Relaxed structures from a DFT study of these cases:
- an N dangling bond (backed by two Si) with added H near the interface of nitrided SiO2 on Si(110)
- an N dangling bond (backed by two Si) near the interface of nitrided SiO2 on Si(110)

They can include metastable forms and reference structures, such as a clean host or a free molecule. Learned potentials proposed many of the starting structures, and made any amorphous part.

A periodic cell (H5N8O68Si155, charge -1), relaxed in r2SCAN:
236
Lattice="10.8886 0 0 0 11.5491 0 -0.726 -0.4287 31.4864" pbc="T T T"
Si 1.331 7.796 0.517
Si 2.556 5.67 0.677
Si 7.744 1.78 0.87
Si 7.958 5.523 0.936
Si 6.67 7.502 0.923
Si 2.807 9.55 0.884
Si 6.54 11.342 0.914
Si 7.963 9.457 1.024
Si 1.241 11.366 0.964
Si 2.343 1.91 1.056
Si 1.091 3.896 1.085
Si 6.503 3.707 1.169
Si 10.784 7.629 2.588
Si 9.321 1.791 2.692
Si 3.838 5.73 2.732
Si 9.353 5.729 2.811
Si 5.304 7.558 2.848
Si 3.79 1.786 2.932
Si 10.607 3.765 2.922
Si 3.96 9.492 2.896
Si 9.359 9.506 2.897
Si 5.223 11.44 2.865
Si 10.732 11.428 2.87
Si 5.103 3.752 2.983
Si 1.137 7.601 4.638
Si 7.983 1.819 4.67
Si 2.492 5.685 4.676
Si 7.98 5.694 4.743
Si 2.515 9.501 4.748
Si 6.628 11.451 4.75
Si 1.152 3.739 4.78
Si 6.615 3.755 4.774
Si 6.618 7.592 4.784
Si 7.98 9.512 4.799
Si 1.154 11.431 4.812
Si 2.494 1.804 4.858
Si 9.324 1.821 6.631
Si 3.873 5.667 6.615
Si 10.685 7.596 6.612
Si 3.9 1.817 6.731
Si 10.688 3.744 6.692
Si 5.258 3.75 6.693
Si 9.331 5.668 6.673
Si 5.237 7.59 6.68
Si 3.881 9.515 6.67
Si 9.321 9.512 6.721
Si 5.257 11.437 6.681
Si 10.675 11.435 6.711
Si 1.163 -0.107 8.618
Si 6.606 -0.113 8.619
Si 2.533 1.814 8.645
Si 7.966 1.815 8.57
Si 1.169 3.738 8.599
Si 6.61 3.745 8.608
Si 2.524 5.667 8.554
Si 7.974 5.67 8.604
Si 1.16 7.591 8.552
Si 6.6 7.585 8.604
Si 2.521 9.517 8.589
Si 7.962 9.509 8.638
Si -0.195 -0.113 10.537
Si 9.333 1.81 10.499
Si -0.191 3.735 10.512
Si 5.244 3.742 10.517
Si 3.878 5.665 10.486
Si 9.336 5.665 10.53
Si -0.191 7.592 10.502
Si 5.239 7.589 10.517
Si 3.879 9.512 10.514
Si 5.247 -0.117 10.555
Si 3.891 1.81 10.568
Si 9.33 9.512 10.558
Si 7.962 1.801 12.417
Si 1.171 3.726 12.428
Si 6.612 3.73 12.422
Si 2.524 5.666 12.412
Si 1.162 7.592 12.438
Si 6.605 7.595 12.435
Si 2.533 9.516 12.442
Si 1.167 -0.115 12.457
Si 6.607 -0.116 12.492
Si 2.538 1.797 12.498
Si 7.963 5.67 12.452
Si 7.974 9.512 12.493
Si 9.297 1.779 14.348
Si -0.256 3.717 14.289
Si 5.229 3.711 14.316
Si 3.923 5.662 14.305
Si 3.92 9.54 14.349
Si -0.203 -0.116 14.368
Si 3.885 1.779 14.449
Si 9.324 5.662 14.38
Si -0.2 7.593 14.374
Si 5.268 7.607 14.362
Si 9.337 9.519 14.426
Si 5.301 -0.118 14.473
Si 1.118 3.737 16.152
Si 6.591 3.688 16.201
Si 2.5 5.629 16.153
Si 1.274 7.616 16.21
Si 6.713 7.624 16.231
Si 2.551 9.574 16.24
Si 1.084 -0.128 16.332
Si 2.428 1.817 16.328
Si 7.956 1.788 16.291
Si 7.926 5.628 16.286
Si 8.091 9.518 16.439
Si 6.621 -0.169 16.48
Si 3.943 5.639 17.96
Si 5.254 7.558 18.008
Si 5.241 3.718 18.095
Si -0.16 3.773 18.084
Si 9.422 5.698 18.077
Si -0.011 7.499 18.132
Si 9.322 1.874 18.195
Si 3.827 9.371 18.202
Si -0.252 -0.061 18.321
Si 3.751 1.791 18.264
Si 5.089 -0.094 18.357
Si 9.488 9.388 18.419
O 0.96 3.948 19.292
O 6.34 4.043 19.312
H 8.446 1.943 19.399
O 3.217 5.802 19.425
O 2.796 8.804 19.359
O 5.934 7.486 19.497
O 0.746 0.272 19.576
O 9.036 5.949 19.684
N 0.654 7.044 19.716
O 8.627 9.066 19.786
O 5.635 0.403 19.881
N 3.177 1.43 19.921
Si 1.865 8.03 20.465
Si 1.672 1.049 20.649
Si 10.271 6.344 20.714
Si 4.637 1.294 20.865
Si 1.049 3.91 20.924
Si 6.021 4.061 20.917
Si 3.451 5.671 21.031
O 4.981 2.856 21.112
Si 5.899 7.179 21.087
O 1.113 9.255 21.189
O 0.897 2.34 21.286
N 5.195 5.566 21.337
Si 8.553 8.511 21.331
O 2.519 4.407 21.439
N -0.23 4.886 21.562
O 7.407 7.383 21.551
O 7.363 3.588 21.7
N 2.796 7.144 21.665
O 9.843 7.579 21.675
O 2.017 0.082 21.873
O 5.076 8.329 21.89
O 8.317 9.798 22.233
O 4.7 0.668 22.34
O 8.259 0.928 22.335
Si 1.56 10.189 22.433
Si 7.836 2.438 22.792
Si 3.725 8.137 22.779
Si 10.015 4.532 23.142
O 2.901 9.492 23.055
Si 8.146 11.064 23.234
O 0.275 10.364 23.33
O 9.198 3.131 23.357
O 8.99 5.697 23.611
Si 5.566 0.784 23.717
O 6.498 2.157 23.73
O 6.59 11.087 23.778
O 0.496 4.506 24.017
O 4.188 7.573 24.231
O 6.713 6.815 24.497
O 9.122 10.963 24.461
O 4.467 0.739 24.921
Si 8.056 5.986 24.918
Si -0.153 10.49 24.945
Si 5.298 6.989 25.263
Si 0.88 5.18 25.429
O 0.658 6.797 25.426
H 1.241 10.084 25.358
H 7.646 4.714 25.528
O 4.782 5.535 25.693
O 0.004 0.435 25.758
O 10.125 9.13 25.765
O 2.359 4.657 25.857
O 8.901 6.87 25.954
Si -0.572 7.615 26.194
Si 4.179 0.006 26.335
O 4.886 10.122 26.303
O -0.268 4.644 26.436
Si 3.801 4.694 26.623
O 5.515 7.753 26.689
O 2.657 -0.251 26.822
O 4.638 3.311 26.844
Si -0.474 0.786 27.224
O 8.904 0.203 27.426
Si 5.568 9.191 27.418
O 4.895 0.837 27.526
O -0.459 2.353 27.594
O 7.078 9.702 27.667
Si -0.215 3.909 27.85
O -0.288 7.426 27.791
Si 4.9 2.329 28.109
O 3.563 5.327 28.103
Si 1.872 10.787 28.149
O 0.537 0.106 28.326
O 1.508 9.211 28.348
Si 8.159 10.678 28.351
O 1.228 4.216 28.504
O 9.558 4.54 28.848
Si 0.714 7.911 28.939
O 4.751 9.217 28.856
O 6.25 2.376 29.015
O 9.289 9.728 29.018
O 3.667 2.69 29.081
Si 2.303 5.25 29.124
O 1.794 6.762 29.274
O 2.908 11.062 29.398
O 7.407 -0.002 29.506
O 8.643 2.369 29.875
Si 7.271 1.538 29.989
Si 3.965 10.007 30.047
Si 9.124 3.863 30.243
H 2.717 0.987 30.518
N -0.087 8.066 30.488
Si 9.66 9.353 30.533
Si 3.433 3.116 30.619
N 2.647 4.662 30.706
O 8.044 4.804 31.002
O 4.96 10.875 30.982
O 3.117 9.048 31.06
N 2.624 1.747 31.189
O -0.485 3.633 31.181
H 5.063 7.109 31.207
O -0.595 10.678 31.246
O 4.869 3.373 31.299
O 8.292 8.913 31.258

A periodic cell (H5N8O68Si155, charge +1), relaxed in r2SCAN:
236
Lattice="10.8886 0 0 0 11.5491 0 -0.726 -0.4287 31.4864" pbc="T T T"
Si 1.222 7.721 0.554
Si 2.389 5.572 0.663
Si 7.713 1.762 0.816
Si 2.787 9.464 0.84
Si 7.948 5.57 0.948
Si 6.592 7.498 0.941
Si 1.217 11.291 0.915
Si 6.49 11.352 0.949
Si 2.319 1.851 1.003
Si 0.909 3.747 0.952
Si 6.51 3.722 1.109
Si 7.884 9.45 1.063
Si 10.749 7.597 2.633
Si 9.267 1.753 2.66
Si 3.71 5.662 2.713
Si 9.323 5.702 2.831
Si 5.196 7.496 2.83
Si 10.715 11.396 2.843
Si 3.715 1.775 2.921
Si 5.062 3.721 2.917
Si 10.566 3.71 2.898
Si 3.879 9.458 2.891
Si 9.326 9.488 2.9
Si 5.139 11.412 2.867
Si 7.935 1.779 4.648
Si 6.562 3.727 4.732
Si 2.443 5.641 4.695
Si 7.935 5.656 4.74
Si 1.099 7.578 4.663
Si 6.562 11.428 4.741
Si 1.094 3.712 4.768
Si 6.553 7.557 4.751
Si 2.471 9.475 4.76
Si 7.922 9.479 4.78
Si 1.111 11.415 4.803
Si 2.453 1.782 4.865
Si 9.275 1.8 6.615
Si 3.839 5.647 6.614
Si 10.645 7.569 6.622
Si 3.865 1.804 6.731
Si 5.228 3.724 6.675
Si 10.641 3.715 6.686
Si 9.283 5.651 6.673
Si 5.207 7.564 6.671
Si 3.848 9.5 6.671
Si 9.272 9.496 6.706
Si 5.222 11.414 6.689
Si 10.635 11.411 6.702
Si 1.132 -0.118 8.608
Si 2.506 1.796 8.649
Si 7.942 1.795 8.57
Si 1.136 3.727 8.587
Si 6.583 3.734 8.59
Si 2.498 5.647 8.554
Si 7.947 5.651 8.611
Si 1.129 7.581 8.554
Si 6.572 7.577 8.595
Si 2.498 9.498 8.594
Si 7.939 9.492 8.637
Si 6.576 11.427 8.621
Si -0.205 -0.123 10.539
Si 9.318 1.807 10.494
Si -0.203 3.725 10.513
Si 5.23 3.73 10.51
Si 3.859 5.662 10.481
Si 9.32 5.662 10.532
Si -0.202 7.581 10.511
Si 5.225 7.579 10.515
Si 3.86 9.511 10.519
Si 5.232 -0.127 10.565
Si 3.87 1.809 10.571
Si 9.315 9.511 10.553
Si 7.964 1.797 12.423
Si 1.162 3.732 12.427
Si 6.608 3.733 12.41
Si 2.522 5.662 12.414
Si 1.157 7.597 12.443
Si 6.603 7.599 12.425
Si 1.162 -0.107 12.46
Si 6.601 -0.109 12.497
Si 2.534 1.797 12.512
Si 7.964 5.664 12.461
Si 2.53 9.515 12.456
Si 7.974 9.51 12.493
Si -0.248 3.721 14.301
Si 5.242 3.714 14.312
Si 3.931 5.672 14.299
Si -0.189 -0.109 14.38
Si 9.302 1.792 14.355
Si 9.325 5.678 14.396
Si -0.188 7.597 14.388
Si 5.276 7.613 14.354
Si 9.344 9.536 14.421
Si 3.93 9.556 14.357
Si 5.313 -0.109 14.487
Si 3.891 1.793 14.46
Si 1.135 3.745 16.158
Si 6.61 3.71 16.192
Si 2.521 5.629 16.15
Si 1.304 7.633 16.209
Si 6.716 7.659 16.219
Si 1.104 -0.113 16.344
Si 7.986 1.804 16.313
Si 7.943 5.652 16.313
Si 2.586 9.583 16.262
Si 2.459 1.817 16.36
Si 8.11 9.537 16.432
Si 6.633 -0.137 16.498
Si 3.959 5.669 17.956
Si 5.28 7.587 18.011
Si 5.277 3.741 18.088
Si -0.122 3.802 18.1
Si 9.46 5.74 18.093
Si 0.054 7.529 18.146
Si 9.354 1.903 18.22
Si -0.209 -0.037 18.344
Si 3.769 1.825 18.314
Si 3.832 9.416 18.253
Si 5.132 -0.076 18.404
Si 9.523 9.411 18.39
O 1 4.022 19.293
O 6.404 4.095 19.258
H 8.473 1.951 19.42
O 3.255 5.841 19.42
O 2.79 8.933 19.431
O 6.04 7.483 19.451
O 0.793 0.282 19.598
O 9.112 5.968 19.705
N 0.705 7.137 19.744
O 8.673 9.037 19.742
O 5.669 0.412 19.919
N 3.219 1.441 19.964
Si 1.898 8.111 20.544
Si 1.698 1.081 20.68
Si 10.344 6.383 20.734
Si 4.69 1.328 20.916
Si 1.114 3.962 20.929
Si 6.116 4.092 20.875
Si 3.521 5.708 21.026
Si 5.995 7.177 21.045
O 5.074 2.891 21.056
O 0.926 2.392 21.263
N 5.272 5.587 21.297
Si 8.621 8.515 21.296
O 2.596 4.435 21.426
O 1.159 9.285 21.383
O 7.495 7.381 21.53
O 7.496 3.633 21.593
N -0.135 4.952 21.586
N 2.882 7.189 21.661
O 9.912 7.616 21.693
O 5.194 8.346 21.822
O 1.976 0.157 21.951
O 8.426 0.982 22.232
O 8.441 9.842 22.151
O 4.735 0.77 22.405
Si 1.753 10.239 22.558
Si 7.977 2.498 22.7
Si 3.87 8.167 22.74
O 3.168 9.59 22.975
Si 8.189 11.13 23.086
Si 10.103 4.597 23.165
O 9.331 3.168 23.297
O 6.675 2.232 23.633
O 9.038 5.722 23.624
O 6.68 11.156 23.637
Si 5.684 0.9 23.761
O 0.738 10.312 23.77
O 0.567 4.586 24.057
O 4.267 7.571 24.178
O 9.184 10.975 24.337
O 6.773 6.874 24.502
H 2.785 -0.012 24.858
Si 8.175 6.173 24.936
Si -0.262 10.641 24.975
O 4.839 0.957 25.076
Si 5.359 7.072 25.274
Si 0.964 5.24 25.476
O 0.794 6.869 25.459
O 9.042 7.289 25.712
O 0.148 0.422 25.811
H 7.89 5.006 25.777
O 4.854 5.646 25.788
O 2.43 4.717 25.893
O -0.275 9.332 25.939
Si 3.699 -0.043 26.008
Si -0.385 7.742 26.204
O 4.886 10.403 26.327
O -0.211 4.726 26.476
O 5.529 7.954 26.612
Si 3.862 4.786 26.686
O 4.687 3.414 26.905
O 2.481 10.483 26.856
Si -0.382 0.796 27.294
O 3.656 1.049 27.261
O 9.026 0.126 27.384
Si 5.514 9.388 27.361
O -0.482 2.377 27.584
O 7.049 9.839 27.646
O -0.288 7.403 27.787
Si -0.191 3.931 27.868
Si 4.483 2.201 27.957
O 3.539 5.442 28.151
Si 1.825 10.63 28.278
Si 8.217 10.669 28.346
O 0.62 0.166 28.396
O 1.248 4.178 28.535
O 5.787 1.667 28.797
O 1.278 9.202 28.829
O 4.756 9.26 28.836
O 9.613 4.571 28.894
O 9.261 9.614 29.003
O 3.526 2.861 29.076
Si 0.563 7.8 29.087
Si 2.302 5.224 29.171
O 1.664 6.678 29.417
O 2.889 11.035 29.483
O 7.65 0.026 29.569
O 7.991 2.734 29.588
Si 7.013 1.48 29.854
Si 3.978 9.985 30.057
Si 8.931 3.892 30.181
H 2.788 0.985 30.535
Si 9.539 9.265 30.546
Si 3.446 3.134 30.64
N -0.332 7.875 30.586
N 2.626 4.649 30.777
O 8.105 4.993 31.043
O 4.996 10.844 30.984
O 10.059 3.217 31.143
O 3.184 8.995 31.107
N 2.723 1.723 31.244
O 4.951 3.376 31.186
H 5.047 7.074 31.185
O 8.116 8.962 31.23
O -0.643 10.563 31.244

A periodic cell (H5N8O68Si155, charge -1), relaxed in r2SCAN:
236
Lattice="10.8886 0 0 0 11.5491 0 -0.726 -0.4287 31.4864" pbc="T T T"
Si 1.234 7.719 0.577
Si 2.384 5.575 0.679
Si 7.704 1.765 0.828
Si 2.782 9.466 0.858
Si 1.234 11.293 0.927
Si 2.324 1.853 1.018
Si 0.925 3.742 0.973
Si 7.949 5.565 0.965
Si 6.608 7.496 0.955
Si 6.494 11.342 0.963
Si 6.509 3.719 1.125
Si 7.891 9.455 1.076
Si 10.748 7.595 2.648
Si 9.279 1.747 2.668
Si 3.715 5.662 2.727
Si 9.327 5.694 2.846
Si 5.202 7.499 2.842
Si 10.72 11.4 2.848
Si 3.726 1.766 2.931
Si 5.057 3.727 2.925
Si 10.566 3.713 2.908
Si 3.891 9.452 2.898
Si 9.337 9.483 2.906
Si 5.143 11.414 2.876
Si 7.935 1.783 4.646
Si 6.565 3.723 4.739
Si 2.442 5.647 4.706
Si 1.104 7.574 4.679
Si 6.573 11.421 4.746
Si 1.101 3.706 4.779
Si 7.934 5.659 4.754
Si 6.56 7.551 4.763
Si 2.474 9.478 4.764
Si 7.926 9.48 4.787
Si 1.119 11.41 4.808
Si 2.455 1.785 4.87
Si 9.279 1.798 6.617
Si 3.845 5.641 6.622
Si 10.643 7.575 6.631
Si 3.871 1.798 6.735
Si 5.231 3.726 6.678
Si 10.643 3.72 6.69
Si 9.29 5.646 6.681
Si 5.206 7.568 6.678
Si 3.853 9.496 6.676
Si 9.275 9.491 6.712
Si 5.225 11.417 6.689
Si 10.634 11.415 6.702
Si 2.506 1.8 8.648
Si 7.942 1.8 8.568
Si 1.14 3.723 8.592
Si 6.587 3.73 8.596
Si 2.498 5.651 8.557
Si 7.947 5.656 8.614
Si 1.134 7.577 8.559
Si 6.576 7.573 8.599
Si 2.495 9.504 8.595
Si 7.936 9.497 8.64
Si 1.134 11.428 8.609
Si 6.58 11.424 8.623
Si -0.208 -0.117 10.536
Si 9.32 1.804 10.493
Si -0.205 3.729 10.512
Si 5.228 3.736 10.509
Si 3.861 5.659 10.483
Si 9.323 5.659 10.534
Si -0.204 7.587 10.511
Si 5.221 7.585 10.513
Si 3.862 9.509 10.517
Si 5.229 -0.12 10.562
Si 3.872 1.806 10.57
Si 9.317 9.508 10.552
Si 7.96 1.803 12.416
Si 1.163 3.729 12.428
Si 6.609 3.732 12.408
Si 2.518 5.668 12.412
Si 1.158 7.596 12.442
Si 6.602 7.599 12.422
Si 1.163 -0.109 12.456
Si 6.602 -0.11 12.493
Si 2.533 1.803 12.507
Si 7.959 5.672 12.458
Si 2.528 9.521 12.451
Si 7.97 9.517 12.488
Si 9.302 1.79 14.349
Si -0.254 3.729 14.294
Si 5.24 3.721 14.306
Si 3.932 5.671 14.294
Si 5.271 7.62 14.347
Si -0.193 -0.103 14.373
Si 9.325 5.676 14.389
Si -0.196 7.606 14.38
Si 9.343 9.535 14.415
Si 3.928 9.556 14.354
Si 5.31 -0.104 14.481
Si 3.894 1.792 14.455
Si 1.137 3.746 16.148
Si 2.514 5.642 16.142
Si 6.608 3.71 16.187
Si 1.302 7.633 16.2
Si 6.714 7.656 16.211
Si 1.107 -0.111 16.336
Si 2.453 1.83 16.347
Si 7.976 1.811 16.299
Si 7.936 5.661 16.304
Si 2.579 9.59 16.259
Si 8.101 9.545 16.423
Si 6.635 -0.141 16.494
Si 3.963 5.668 17.941
Si 5.267 7.59 17.996
Si 5.255 3.742 18.073
Si -0.13 3.812 18.082
Si 9.462 5.742 18.08
Si 0.041 7.543 18.13
Si 9.355 1.909 18.201
Si 3.841 9.414 18.244
Si -0.217 -0.027 18.329
Si 3.776 1.81 18.295
Si 5.119 -0.071 18.391
Si 9.524 9.418 18.375
O 0.995 4.016 19.285
O 6.39 4.079 19.252
H 8.479 1.973 19.403
O 3.252 5.858 19.41
O 6.043 7.471 19.437
O 2.788 8.953 19.434
O 0.78 0.286 19.598
O 9.109 5.978 19.698
N 0.703 7.141 19.734
O 8.669 9.055 19.738
O 5.658 0.402 19.924
N 3.211 1.45 19.964
Si 1.895 8.115 20.526
Si 1.693 1.087 20.668
Si 10.344 6.389 20.717
Si 4.679 1.325 20.907
Si 1.111 3.963 20.914
Si 6.106 4.088 20.861
Si 3.516 5.713 21.008
Si 5.993 7.174 21.025
O 5.074 2.885 21.075
O 0.922 2.397 21.267
N 5.267 5.586 21.291
Si 8.618 8.516 21.279
O 2.591 4.442 21.417
O 1.152 9.279 21.384
O 7.489 7.387 21.525
O 7.491 3.639 21.586
N -0.135 4.958 21.58
N 2.877 7.192 21.654
O 9.906 7.616 21.686
O 5.193 8.343 21.811
O 1.962 0.161 21.947
O 8.427 0.983 22.225
O 8.441 9.836 22.153
O 4.727 0.768 22.403
Si 1.751 10.241 22.546
Si 7.974 2.502 22.684
Si 3.866 8.168 22.722
O 3.17 9.594 22.964
Si 8.19 11.13 23.076
Si 10.1 4.601 23.151
O 9.326 3.172 23.288
O 6.676 2.232 23.625
O 9.031 5.722 23.62
O 6.682 11.159 23.632
Si 5.682 0.902 23.75
O 0.748 10.307 23.773
O 0.554 4.589 24.061
O 4.263 7.578 24.168
O 9.188 10.979 24.327
O 6.764 6.87 24.506
H 2.8 -0.008 24.862
Si 8.169 6.17 24.93
Si -0.261 10.637 24.968
O 4.851 0.96 25.075
Si 5.346 7.075 25.269
Si 0.952 5.233 25.483
O 0.786 6.862 25.475
O 9.035 7.284 25.711
O 0.147 0.414 25.811
H 7.886 5.001 25.771
O 4.835 5.652 25.786
O 2.422 4.708 25.894
O -0.282 9.326 25.931
Si 3.713 -0.035 26.015
Si -0.396 7.739 26.213
O 4.907 10.421 26.348
O -0.219 4.715 26.485
O 5.513 7.961 26.607
Si 3.853 4.785 26.691
O 4.689 3.419 26.91
O 2.495 10.488 26.854
Si -0.382 0.783 27.297
O 3.664 1.06 27.262
O 9.027 0.11 27.386
Si 5.518 9.387 27.374
O -0.483 2.364 27.581
O 7.062 9.812 27.654
O -0.313 7.407 27.795
Si -0.192 3.918 27.878
Si 4.492 2.208 27.971
O 3.532 5.439 28.152
Si 1.835 10.619 28.277
O 0.626 0.154 28.39
Si 8.22 10.658 28.359
O 1.254 4.158 28.528
O 5.799 1.675 28.801
O 1.286 9.184 28.799
O 4.759 9.254 28.844
O 9.616 4.557 28.905
O 9.272 9.616 29.017
O 3.534 2.866 29.086
Si 0.554 7.796 29.094
Si 2.296 5.211 29.181
O 1.647 6.662 29.394
O 2.893 11.022 29.48
O 7.637 0.017 29.566
O 8.013 2.713 29.593
Si 7.016 1.475 29.879
Si 3.976 9.973 30.073
Si 8.941 3.875 30.201
H 2.814 0.978 30.557
N -0.32 7.881 30.595
Si 9.552 9.272 30.565
Si 3.449 3.135 30.655
N 2.62 4.647 30.782
O 4.99 10.837 30.994
O 8.105 4.972 31.053
O 3.172 8.982 31.105
O 10.079 3.209 31.15
O 4.955 3.386 31.192
H 5.062 7.085 31.199
O 8.127 8.966 31.238
O -0.63 10.575 31.246
N 2.731 1.722 31.253

A periodic cell (H5N8O68Si155, net moment 1 μB), relaxed in r2SCAN:
236
Lattice="10.8886 0 0 0 11.5491 0 -0.726 -0.4287 31.4864" pbc="T T T"
Si 1.235 7.717 0.572
Si 2.39 5.571 0.677
Si 7.713 1.762 0.828
Si 2.789 9.464 0.855
Si 1.232 11.29 0.927
Si 2.326 1.85 1.017
Si 0.922 3.742 0.969
Si 7.953 5.565 0.963
Si 6.606 7.495 0.954
Si 6.498 11.344 0.962
Si 6.514 3.718 1.123
Si 7.893 9.451 1.075
Si 10.754 7.593 2.647
Si 9.278 1.747 2.67
Si 3.717 5.66 2.726
Si 9.33 5.696 2.845
Si 5.204 7.496 2.841
Si 3.725 1.768 2.932
Si 5.063 3.722 2.926
Si 10.57 3.709 2.909
Si 3.891 9.453 2.9
Si 9.338 9.483 2.909
Si 5.146 11.412 2.878
Si 10.723 11.397 2.851
Si 7.94 1.779 4.652
Si 6.568 3.723 4.74
Si 2.447 5.642 4.706
Si 1.107 7.574 4.677
Si 6.573 11.423 4.749
Si 1.103 3.707 4.779
Si 7.94 5.656 4.753
Si 6.562 7.552 4.763
Si 2.478 9.475 4.767
Si 7.929 9.477 4.789
Si 1.12 11.411 4.811
Si 2.459 1.781 4.874
Si 9.282 1.797 6.621
Si 3.847 5.643 6.623
Si 10.649 7.57 6.632
Si 3.873 1.799 6.739
Si 5.235 3.723 6.682
Si 10.647 3.716 6.693
Si 9.291 5.647 6.683
Si 5.212 7.564 6.68
Si 3.856 9.496 6.679
Si 9.279 9.492 6.715
Si 5.229 11.413 6.694
Si 10.639 11.411 6.707
Si 7.948 1.795 8.575
Si 1.143 3.723 8.595
Si 6.59 3.73 8.598
Si 2.503 5.647 8.562
Si 7.953 5.651 8.618
Si 1.137 7.577 8.563
Si 6.579 7.573 8.603
Si 2.502 9.499 8.6
Si 7.943 9.492 8.644
Si 1.138 11.428 8.614
Si 6.583 11.424 8.628
Si 2.511 1.796 8.654
Si -0.201 -0.122 10.543
Si 9.324 1.804 10.499
Si -0.199 3.725 10.518
Si 5.235 3.73 10.515
Si 3.865 5.658 10.488
Si 9.327 5.659 10.539
Si -0.198 7.582 10.517
Si 5.229 7.58 10.52
Si 3.866 9.508 10.524
Si 5.236 -0.126 10.57
Si 3.877 1.806 10.576
Si 9.321 9.508 10.559
Si 7.968 1.797 12.425
Si 1.168 3.728 12.433
Si 6.614 3.73 12.415
Si 2.525 5.662 12.419
Si 1.163 7.594 12.449
Si 6.608 7.597 12.43
Si 1.168 -0.11 12.464
Si 6.607 -0.112 12.501
Si 2.539 1.797 12.516
Si 7.967 5.666 12.466
Si 2.535 9.516 12.46
Si 7.977 9.511 12.497
Si -0.246 3.722 14.304
Si 5.247 3.715 14.315
Si 3.937 5.669 14.303
Si -0.185 -0.109 14.383
Si 9.307 1.788 14.358
Si 9.33 5.675 14.399
Si -0.186 7.599 14.39
Si 5.279 7.613 14.356
Si 9.349 9.533 14.425
Si 3.934 9.553 14.362
Si 5.317 -0.109 14.491
Si 3.898 1.789 14.463
Si 1.142 3.742 16.159
Si 6.614 3.707 16.195
Si 2.523 5.632 16.152
Si 1.308 7.63 16.21
Si 6.72 7.654 16.221
Si 1.111 -0.116 16.346
Si 7.986 1.804 16.312
Si 7.945 5.654 16.315
Si 2.588 9.583 16.267
Si 2.461 1.82 16.359
Si 8.111 9.538 16.434
Si 6.639 -0.143 16.502
Si 3.967 5.665 17.954
Si 5.279 7.585 18.009
Si 5.272 3.738 18.086
Si -0.121 3.803 18.097
Si 9.467 5.737 18.093
Si 0.053 7.532 18.144
Si 9.36 1.902 18.216
Si -0.208 -0.036 18.343
Si 3.779 1.813 18.31
Si 3.842 9.411 18.255
Si 5.13 -0.077 18.403
Si 9.529 9.41 18.389
O 1.003 4.014 19.295
O 6.403 4.083 19.26
H 8.481 1.959 19.417
O 3.259 5.846 19.42
O 6.048 7.473 19.449
O 2.794 8.939 19.438
O 0.792 0.28 19.604
O 9.116 5.969 19.708
N 0.709 7.135 19.744
O 8.676 9.043 19.746
O 5.669 0.403 19.927
N 3.221 1.442 19.97
Si 1.902 8.109 20.541
Si 1.701 1.08 20.68
Si 10.35 6.382 20.731
Si 4.691 1.323 20.917
Si 1.119 3.958 20.927
Si 6.117 4.086 20.873
Si 3.524 5.706 21.022
Si 5.999 7.171 21.041
O 5.08 2.884 21.07
O 0.93 2.39 21.271
N 5.275 5.582 21.299
Si 8.625 8.512 21.294
O 2.599 4.434 21.427
O 1.161 9.278 21.389
O 7.498 7.379 21.533
O 7.5 3.632 21.595
N -0.129 4.951 21.59
N 2.885 7.186 21.663
O 9.915 7.612 21.695
O 5.199 8.341 21.821
O 1.975 0.155 21.954
O 8.432 0.979 22.235
O 8.446 9.835 22.158
O 4.737 0.766 22.41
Si 1.758 10.236 22.557
Si 7.982 2.496 22.698
Si 3.873 8.162 22.736
O 3.175 9.587 22.976
Si 8.195 11.127 23.087
Si 10.107 4.595 23.164
O 9.334 3.167 23.298
O 6.681 2.229 23.634
O 9.039 5.718 23.628
O 6.686 11.155 23.641
Si 5.689 0.898 23.762
O 0.748 10.307 23.777
O 0.566 4.584 24.066
O 4.27 7.57 24.178
O 9.191 10.973 24.338
O 6.774 6.868 24.511
H 2.801 -0.017 24.864
Si 8.178 6.168 24.939
Si -0.256 10.635 24.977
O 4.85 0.957 25.081
Si 5.357 7.07 25.278
Si 0.964 5.233 25.486
O 0.796 6.862 25.474
O 9.045 7.283 25.717
O 0.153 0.415 25.815
H 7.894 5 25.78
O 4.85 5.646 25.795
O 2.432 4.709 25.9
O -0.272 9.326 25.941
Si 3.712 -0.041 26.017
Si -0.385 7.737 26.214
O 4.905 10.413 26.347
O -0.209 4.717 26.487
O 5.525 7.956 26.615
Si 3.863 4.782 26.696
O 4.695 3.414 26.915
O 2.495 10.482 26.86
Si -0.376 0.786 27.301
O 3.663 1.053 27.266
O 9.032 0.114 27.389
Si 5.522 9.385 27.375
O -0.478 2.367 27.588
O 7.063 9.82 27.658
O -0.296 7.402 27.797
Si -0.186 3.921 27.88
Si 4.492 2.201 27.97
O 3.541 5.436 28.159
Si 1.836 10.621 28.283
O 0.628 0.156 28.397
Si 8.225 10.66 28.358
O 1.256 4.163 28.538
O 5.798 1.666 28.805
O 1.289 9.189 28.818
O 4.763 9.254 28.846
O 9.62 4.561 28.906
O 9.274 9.613 29.017
O 3.534 2.858 29.089
Si 0.564 7.795 29.097
Si 2.304 5.214 29.183
O 1.66 6.666 29.412
O 2.896 11.026 29.487
O 7.65 0.019 29.573
O 8.005 2.722 29.596
Si 7.019 1.474 29.872
Si 3.982 9.976 30.071
Si 8.941 3.88 30.198
H 2.812 0.977 30.558
N -0.32 7.876 30.597
Si 9.552 9.267 30.562
Si 3.453 3.131 30.654
N 2.628 4.645 30.786
O 4.998 10.838 30.995
O 8.111 4.979 31.055
O 3.183 8.986 31.112
O 10.073 3.209 31.153
O 4.959 3.379 31.195
H 5.06 7.078 31.198
O 8.128 8.961 31.241
N 2.735 1.719 31.258
O -0.632 10.568 31.252
